Relaxed structures from a DFT study of interstitial Cu at the Ga core of the 30° Shockley partial in GaAs (F-43m)

They can include metastable forms and reference structures, such as a clean host or a free molecule. Learned potentials proposed many of the starting structures, and made any amorphous part.

The defect in the perfect supercell (As288CuGa288, charge +1), relaxed in r2SCAN:
577
Lattice="20.8284 -19.6372 0 20.8284 19.6372 0 0 0 16.0337" pbc="T T T"
As 20.835 -17.181 0.003
Ga 23.151 -16.363 0.003
As 16.205 -13.9 0.002
As 23.146 -13.91 0.003
Ga 18.521 -13.085 0.003
Ga 25.46 -13.094 0.003
As 11.572 -10.634 0.002
As 18.517 -10.634 0.002
As 25.456 -10.64 0.002
Ga 13.887 -9.817 0.002
Ga 20.832 -9.817 0.002
Ga 27.77 -9.827 0.003
As 13.887 -7.364 0.002
As 20.83 -7.364 0.002
As 27.764 -7.371 0.002
Ga 30.078 -6.566 0.007
Ga 9.259 -6.545 0.002
Ga 16.201 -6.546 0.002
Ga 23.143 -6.546 0.002
As 9.259 -4.092 0.002
As 16.201 -4.092 0.002
As 23.141 -4.092 0.002
As 37.044 -4.102 0.004
Ga 4.634 -3.273 0.002
Ga 11.573 -3.274 0.002
Ga 18.514 -3.274 0.002
Ga 25.452 -3.272 0.002
As 4.634 -0.819 0.003
As 11.574 -0.82 0.002
As 18.514 -0.82 0.002
As 25.454 -0.818 0.003
As 32.334 -0.771 0.036
As 39.369 -0.828 0.032
Ga 0.026 0.004 0.009
Ga 6.948 -0.001 0.002
Ga 13.887 -0.003 0.002
Ga 20.827 -0.001 0.002
Ga 27.762 0.008 0.001
As 6.946 2.453 0.002
As 13.887 2.451 0.002
As 20.828 2.453 0.002
As 27.766 2.459 0.002
Ga 9.26 3.268 0.002
Ga 16.201 3.268 0.002
Ga 23.14 3.273 0.002
Ga 30.075 3.279 0.001
Ga 37.045 3.288 0.007
As 9.259 5.723 0.003
As 16.202 5.723 0.003
As 23.142 5.727 0.002
As 30.084 5.731 0.003
Ga 11.573 6.537 0.003
Ga 18.515 6.541 0.002
Ga 25.455 6.547 0.002
Ga 32.397 6.551 0.002
As 11.572 8.993 0.003
As 18.517 8.996 0.002
As 25.458 9.001 0.002
Ga 13.891 9.793 0.009
Ga 20.831 9.815 0.002
Ga 27.771 9.82 0.002
As 13.904 12.252 0.032
As 20.833 12.27 0.002
As 27.773 12.273 0.002
Ga 16.218 13.076 0.004
Ga 23.148 13.09 0.002
As 23.148 15.545 0.002
Ga 18.535 16.353 0.004
Ga 32.325 -3.331 0.052
Ga 34.744 0.09 0.052
Ga 19.681 -16.359 2.008
As 19.675 -13.907 2.007
As 26.616 -13.912 2.007
Ga 15.046 -13.086 2.009
Ga 21.991 -13.09 2.007
As 15.044 -10.634 2.006
As 21.987 -10.637 2.007
As 28.928 -10.641 2.007
Ga 10.414 -9.816 2.006
Ga 17.36 -9.817 2.007
Ga 24.301 -9.821 2.007
As 10.416 -7.363 2.006
As 17.358 -7.364 2.006
As 24.298 -7.366 2.007
As 31.239 -7.371 2.01
Ga 33.551 -6.562 2.021
Ga 12.73 -6.546 2.006
Ga 19.672 -6.546 2.006
Ga 26.611 -6.55 2.009
As 5.789 -4.092 2.006
As 12.73 -4.092 2.006
As 19.671 -4.092 2.006
As 26.605 -4.094 2.008
As 33.554 -4.102 2.018
Ga 8.103 -3.274 2.006
Ga 15.044 -3.275 2.006
Ga 21.983 -3.273 2.006
Ga 28.913 -3.275 2.02
Ga 35.868 -3.27 1.995
As 1.17 -0.82 2.013
As 8.103 -0.82 2.006
As 15.044 -0.821 2.006
As 21.984 -0.819 2.006
As 28.915 -0.82 2.01
As 35.881 -0.812 2.018
Ga 3.484 0.001 2.009
Ga 10.417 -0.003 2.006
Ga 17.358 -0.003 2.006
Ga 24.295 0.002 2.007
Ga 38.199 0.011 2.022
As 3.476 2.454 2.007
As 10.416 2.451 2.007
As 17.358 2.452 2.006
As 24.297 2.455 2.006
As 31.24 2.468 2.01
As 38.191 2.461 2.01
Ga 5.791 3.271 2.007
Ga 12.73 3.267 2.007
Ga 19.671 3.271 2.006
Ga 26.608 3.277 2.008
Ga 33.554 3.289 2.02
As 12.73 5.723 2.007
As 19.672 5.725 2.006
As 26.613 5.729 2.006
As 33.556 5.738 2.008
Ga 8.102 6.541 2.007
Ga 15.045 6.534 2.009
Ga 21.985 6.544 2.006
Ga 28.925 6.55 2.007
As 15.048 8.989 2.013
As 21.987 8.999 2.006
As 28.928 9.002 2.006
Ga 10.414 9.808 2.008
Ga 17.361 9.81 2.007
Ga 24.301 9.818 2.006
As 17.365 12.267 2.011
As 24.302 12.272 2.006
Ga 19.68 13.085 2.009
Ga 26.617 13.091 2.006
As 19.681 15.541 2.011
Ga 21.996 16.363 2.007
Ga 31.208 0.025 2.11
As 20.833 -17.181 4.012
Ga 23.149 -16.363 4.011
As 16.203 -13.905 4.012
As 23.146 -13.91 4.011
Ga 18.519 -13.088 4.011
Ga 25.46 -13.093 4.011
As 11.572 -10.632 4.011
As 18.516 -10.636 4.011
As 25.458 -10.639 4.011
Ga 13.887 -9.816 4.011
Ga 20.831 -9.818 4.011
Ga 27.771 -9.823 4.011
As 13.887 -7.363 4.01
As 20.829 -7.365 4.011
As 27.769 -7.368 4.012
Ga 30.08 -6.553 4.015
Ga 9.259 -6.545 4.01
Ga 16.201 -6.546 4.011
Ga 23.142 -6.547 4.011
As 9.259 -4.092 4.01
As 16.201 -4.092 4.01
As 23.139 -4.093 4.011
As 30.08 -4.096 4.013
As 37.027 -4.09 3.999
Ga 4.634 -3.273 4.011
Ga 11.573 -3.274 4.01
Ga 18.514 -3.274 4.01
Ga 25.449 -3.273 4.013
Ga 32.391 -3.284 4.022
As 4.635 -0.819 4.013
As 11.574 -0.82 4.011
As 18.514 -0.82 4.011
As 25.451 -0.819 4.012
As 32.414 -0.828 4.045
As 39.351 -0.818 4.018
Ga 0.01 0.003 4.013
Ga 6.949 -0.001 4.011
Ga 13.887 -0.003 4.011
Ga 20.827 -0.001 4.011
Ga 27.759 0.005 4.019
Ga 34.722 0.013 4.022
As 6.946 2.453 4.011
As 13.887 2.451 4.011
As 20.828 2.453 4.01
As 27.767 2.458 4.012
As 34.717 2.462 4.013
Ga 9.261 3.269 4.011
Ga 16.201 3.267 4.011
Ga 23.14 3.273 4.011
Ga 30.077 3.283 4.019
Ga 37.033 3.281 4.015
As 9.259 5.724 4.011
As 16.202 5.722 4.013
As 23.142 5.727 4.01
As 30.084 5.734 4.012
Ga 11.573 6.539 4.011
Ga 18.515 6.541 4.011
Ga 25.455 6.547 4.011
Ga 32.398 6.554 4.013
As 11.572 8.995 4.012
As 18.517 8.997 4.011
As 25.458 9.001 4.01
Ga 13.886 9.809 4.013
Ga 20.831 9.815 4.011
Ga 27.771 9.82 4.011
As 13.889 12.266 4.018
As 20.833 12.27 4.013
As 27.773 12.273 4.01
Ga 16.201 13.089 4.008
Ga 23.147 13.09 4.011
As 23.148 15.544 4.011
Ga 18.517 16.364 4.008
Ga 19.677 -16.361 6.015
As 19.675 -13.908 6.015
As 26.616 -13.911 6.015
Ga 15.044 -13.087 6.016
Ga 21.99 -13.091 6.015
As 15.044 -10.635 6.015
As 21.987 -10.637 6.015
As 28.929 -10.64 6.015
Ga 10.414 -9.815 6.015
Ga 17.359 -9.817 6.015
Ga 24.301 -9.82 6.015
As 10.415 -7.362 6.014
As 17.358 -7.364 6.015
As 24.299 -7.366 6.015
As 31.242 -7.369 6.016
Ga 33.556 -6.554 6.02
Ga 12.73 -6.546 6.015
Ga 19.672 -6.546 6.015
Ga 26.611 -6.548 6.016
As 5.789 -4.092 6.014
As 12.73 -4.092 6.015
As 19.67 -4.093 6.015
As 26.61 -4.093 6.014
As 33.559 -4.097 6.016
Ga 8.104 -3.273 6.014
Ga 15.044 -3.274 6.015
Ga 21.982 -3.273 6.015
Ga 28.92 -3.272 6.016
Ga 35.871 -3.272 6.005
As 1.163 -0.819 6.016
As 8.104 -0.82 6.015
As 15.044 -0.821 6.015
As 21.984 -0.819 6.015
As 28.924 -0.818 6.017
As 35.878 -0.818 6.016
Ga 3.478 0 6.015
Ga 10.418 -0.002 6.015
Ga 17.357 -0.003 6.015
Ga 24.295 0.002 6.017
Ga 31.234 0.007 6.035
Ga 38.193 0.005 6.02
As 3.475 2.454 6.015
As 10.417 2.452 6.015
As 17.358 2.451 6.015
As 24.297 2.455 6.015
As 31.241 2.459 6.017
As 38.19 2.457 6.016
Ga 5.79 3.271 6.015
Ga 12.731 3.268 6.015
Ga 19.671 3.27 6.014
Ga 26.609 3.277 6.016
Ga 33.554 3.282 6.016
As 12.73 5.724 6.015
As 19.672 5.725 6.014
As 26.613 5.729 6.015
As 33.557 5.733 6.014
Ga 8.102 6.542 6.015
Ga 15.044 6.539 6.015
Ga 21.985 6.544 6.015
Ga 28.925 6.55 6.017
As 15.045 8.995 6.016
As 21.988 8.999 6.015
As 28.928 9.003 6.015
Ga 10.414 9.812 6.015
Ga 17.358 9.815 6.013
Ga 24.301 9.818 6.014
As 17.359 12.272 6.012
As 24.303 12.272 6.015
Ga 19.674 13.09 6.014
Ga 26.617 13.092 6.014
As 19.673 15.545 6.012
Ga 21.99 16.364 6.013
As 20.833 -17.182 8.019
Ga 23.149 -16.363 8.019
As 16.202 -13.907 8.019
As 23.146 -13.91 8.019
Ga 18.518 -13.089 8.019
Ga 25.46 -13.093 8.019
As 11.571 -10.633 8.018
As 18.516 -10.636 8.019
As 25.458 -10.639 8.019
Ga 13.887 -9.817 8.019
Ga 20.83 -9.819 8.019
Ga 27.771 -9.822 8.019
As 13.887 -7.364 8.019
As 20.829 -7.365 8.019
As 27.77 -7.367 8.019
Ga 9.259 -6.544 8.019
Ga 16.201 -6.546 8.019
Ga 23.142 -6.547 8.019
Ga 30.081 -6.549 8.017
As 9.259 -4.091 8.019
As 16.2 -4.093 8.019
As 23.139 -4.092 8.018
As 30.081 -4.093 8.015
As 37.032 -4.094 8.006
Ga 4.634 -3.273 8.018
Ga 11.574 -3.274 8.019
Ga 18.513 -3.274 8.019
Ga 25.45 -3.273 8.017
Ga 32.392 -3.273 8.009
As 4.634 -0.819 8.019
As 11.574 -0.82 8.019
As 18.513 -0.82 8.019
As 25.454 -0.818 8.02
As 32.401 -0.819 8.028
As 39.35 -0.818 8.021
Ga 0.009 0.002 8.019
Ga 6.948 -0.001 8.019
Ga 13.888 -0.003 8.019
Ga 20.825 -0.001 8.018
Ga 27.765 0.004 8.019
Ga 34.712 0.009 8.009
As 6.946 2.453 8.019
As 13.887 2.451 8.019
As 20.827 2.453 8.019
As 27.768 2.457 8.019
As 34.715 2.46 8.015
Ga 9.26 3.269 8.019
Ga 16.201 3.268 8.019
Ga 23.139 3.274 8.018
Ga 30.08 3.277 8.019
Ga 37.031 3.279 8.017
As 9.259 5.724 8.019
As 16.202 5.723 8.019
As 23.142 5.727 8.019
As 30.085 5.73 8.02
Ga 11.573 6.54 8.019
Ga 18.515 6.542 8.018
Ga 25.454 6.548 8.018
Ga 32.397 6.553 8.017
As 11.572 8.996 8.019
As 18.517 8.997 8.016
As 25.457 9.001 8.018
Ga 13.886 9.81 8.019
Ga 20.83 9.816 8.018
Ga 27.771 9.821 8.018
As 13.888 12.267 8.021
As 20.831 12.271 8.017
As 27.773 12.274 8.019
Ga 16.201 13.087 8.016
Ga 23.146 13.091 8.018
As 23.147 15.545 8.016
Ga 18.519 16.365 8.016
Ga 19.679 -16.36 10.022
As 19.675 -13.908 10.023
As 26.617 -13.911 10.023
Ga 15.045 -13.088 10.022
Ga 21.99 -13.091 10.023
As 15.044 -10.635 10.023
As 21.987 -10.637 10.023
As 28.929 -10.64 10.023
Ga 10.414 -9.815 10.022
Ga 17.359 -9.817 10.023
Ga 24.301 -9.82 10.023
As 10.415 -7.362 10.023
As 17.358 -7.364 10.023
As 24.3 -7.366 10.023
As 31.241 -7.37 10.02
Ga 33.551 -6.554 10.019
Ga 12.73 -6.545 10.023
Ga 19.672 -6.546 10.023
Ga 26.612 -6.548 10.022
As 5.788 -4.092 10.022
As 12.73 -4.092 10.023
As 19.67 -4.093 10.023
As 26.607 -4.093 10.02
As 33.556 -4.097 10.007
Ga 8.103 -3.274 10.023
Ga 15.044 -3.274 10.023
Ga 21.982 -3.273 10.022
Ga 28.916 -3.272 10.012
Ga 35.863 -3.267 9.995
As 1.166 -0.819 10.021
As 8.103 -0.82 10.023
As 15.044 -0.82 10.023
As 21.982 -0.819 10.022
As 28.925 -0.818 10.023
As 35.877 -0.815 10.007
Ga 3.48 0.001 10.023
Ga 10.417 -0.003 10.023
Ga 17.357 -0.003 10.023
Ga 24.293 0.002 10.021
Ga 31.236 0.005 10.024
Ga 38.191 0.008 10.019
As 3.476 2.454 10.023
As 10.416 2.452 10.023
As 17.358 2.452 10.023
As 24.297 2.455 10.022
As 31.241 2.458 10.023
As 38.191 2.459 10.02
Ga 5.791 3.272 10.023
Ga 12.731 3.268 10.023
Ga 19.671 3.271 10.023
Ga 26.608 3.277 10.02
Ga 33.552 3.285 10.012
As 12.73 5.723 10.023
As 19.672 5.726 10.022
As 26.612 5.73 10.022
As 33.556 5.735 10.02
Ga 8.102 6.541 10.023
Ga 15.044 6.537 10.023
Ga 21.985 6.545 10.023
Ga 28.924 6.551 10.021
As 15.046 8.993 10.021
As 21.987 8.999 10.022
As 28.928 9.004 10.022
Ga 10.414 9.81 10.022
Ga 17.361 9.81 10.02
Ga 24.301 9.819 10.023
As 17.363 12.266 10.016
As 24.302 12.273 10.022
Ga 19.678 13.087 10.021
Ga 26.617 13.091 10.023
As 19.68 15.543 10.016
Ga 21.995 16.364 10.02
As 20.835 -17.18 12.026
Ga 23.151 -16.363 12.027
As 16.204 -13.907 12.027
As 23.146 -13.909 12.027
Ga 18.519 -13.088 12.026
Ga 25.461 -13.093 12.027
As 11.571 -10.632 12.026
As 18.516 -10.636 12.027
As 25.458 -10.639 12.027
Ga 13.887 -9.816 12.027
Ga 20.831 -9.818 12.027
Ga 27.771 -9.824 12.026
As 13.887 -7.363 12.027
As 20.829 -7.365 12.027
As 27.77 -7.368 12.027
Ga 30.082 -6.552 12.02
Ga 9.258 -6.545 12.027
Ga 16.201 -6.546 12.027
Ga 23.142 -6.547 12.027
As 9.259 -4.092 12.027
As 16.201 -4.092 12.027
As 23.138 -4.093 12.026
As 30.071 -4.096 12.016
As 37.05 -4.106 11.976
Ga 4.634 -3.273 12.027
Ga 11.573 -3.274 12.027
Ga 18.514 -3.274 12.027
Ga 25.448 -3.272 12.022
Ga 32.378 -3.283 11.993
As 4.634 -0.819 12.027
As 11.573 -0.82 12.027
As 18.515 -0.82 12.028
As 25.449 -0.818 12.025
As 32.404 -0.821 12.037
As 39.356 -0.82 12.019
Ga 0.018 0.004 12.025
Ga 6.948 -0.001 12.027
Ga 13.887 -0.003 12.027
Ga 20.827 -0.001 12.027
Ga 27.756 0.007 12.019
Ga 34.717 0.024 11.993
As 6.946 2.453 12.027
As 13.887 2.451 12.027
As 20.828 2.453 12.027
As 27.765 2.459 12.024
As 34.714 2.471 12.016
Ga 9.26 3.269 12.027
Ga 16.201 3.268 12.027
Ga 23.14 3.273 12.027
Ga 30.075 3.285 12.019
Ga 37.034 3.279 12.02
As 9.259 5.724 12.027
As 16.202 5.723 12.027
As 23.142 5.727 12.027
As 30.083 5.735 12.025
Ga 11.573 6.537 12.027
Ga 18.515 6.541 12.027
Ga 25.455 6.547 12.026
Ga 32.397 6.554 12.022
As 11.572 8.994 12.026
As 18.517 8.996 12.026
As 25.457 9.001 12.027
Ga 13.888 9.801 12.025
Ga 20.831 9.815 12.027
Ga 27.771 9.82 12.027
As 13.892 12.262 12.019
As 20.833 12.27 12.025
As 27.773 12.273 12.027
Ga 16.21 13.071 12.023
Ga 23.148 13.09 12.027
As 23.148 15.545 12.026
Ga 18.537 16.362 12.023
Ga 19.687 -16.356 14.031
As 19.676 -13.904 14.032
As 26.616 -13.912 14.032
Ga 15.046 -13.086 14.03
Ga 21.992 -13.089 14.031
As 15.044 -10.634 14.031
As 21.988 -10.636 14.031
As 28.926 -10.643 14.032
Ga 10.414 -9.816 14.031
Ga 17.36 -9.817 14.031
Ga 24.302 -9.82 14.031
As 10.415 -7.363 14.031
As 17.358 -7.364 14.031
As 24.299 -7.365 14.031
As 31.233 -7.375 14.031
Ga 12.73 -6.546 14.031
Ga 19.672 -6.546 14.031
Ga 26.612 -6.549 14.03
As 33.534 -4.166 13.99
As 5.789 -4.092 14.031
As 12.73 -4.092 14.031
As 19.671 -4.092 14.031
As 26.603 -4.093 14.028
Ga 8.103 -3.274 14.031
Ga 15.044 -3.275 14.031
Ga 21.983 -3.273 14.031
Ga 28.908 -3.267 14.01
Ga 35.954 -3.331 13.991
As 1.165 -0.819 14.032
As 8.103 -0.82 14.032
As 15.044 -0.821 14.032
As 21.984 -0.819 14.032
As 28.911 -0.815 14.025
As 35.935 -0.771 13.99
Ga 3.481 0 14.032
Ga 10.418 -0.003 14.032
Ga 17.357 -0.003 14.032
Ga 24.296 0.002 14.031
Ga 31.209 0.024 14.018
As 3.476 2.454 14.032
As 10.416 2.452 14.032
As 17.358 2.452 14.032
As 24.297 2.455 14.031
As 31.234 2.471 14.025
As 38.193 2.468 14.031
Ga 5.791 3.271 14.032
Ga 12.731 3.268 14.032
Ga 19.671 3.271 14.031
Ga 26.608 3.277 14.029
Ga 33.544 3.291 14.01
As 12.73 5.723 14.032
As 19.672 5.725 14.031
As 26.613 5.73 14.031
As 33.556 5.739 14.028
Ga 8.102 6.539 14.031
Ga 15.045 6.537 14.032
Ga 21.985 6.544 14.031
Ga 28.925 6.549 14.031
As 15.046 8.993 14.032
As 21.987 8.999 14.031
As 28.928 9.002 14.032
Ga 10.412 9.802 14.031
Ga 17.361 9.808 14.031
Ga 24.301 9.818 14.031
As 17.365 12.266 14.029
As 24.302 12.272 14.031
Ga 19.68 13.085 14.03
Ga 26.617 13.091 14.031
As 19.681 15.541 14.029
Ga 21.997 16.364 14.031
Ga 33.571 -6.656 14.056
Ga 38.294 0.024 14.056
Cu 34 -1.949 14.796
As 30.033 -4.106 16.027
As 34.711 2.51 16.027
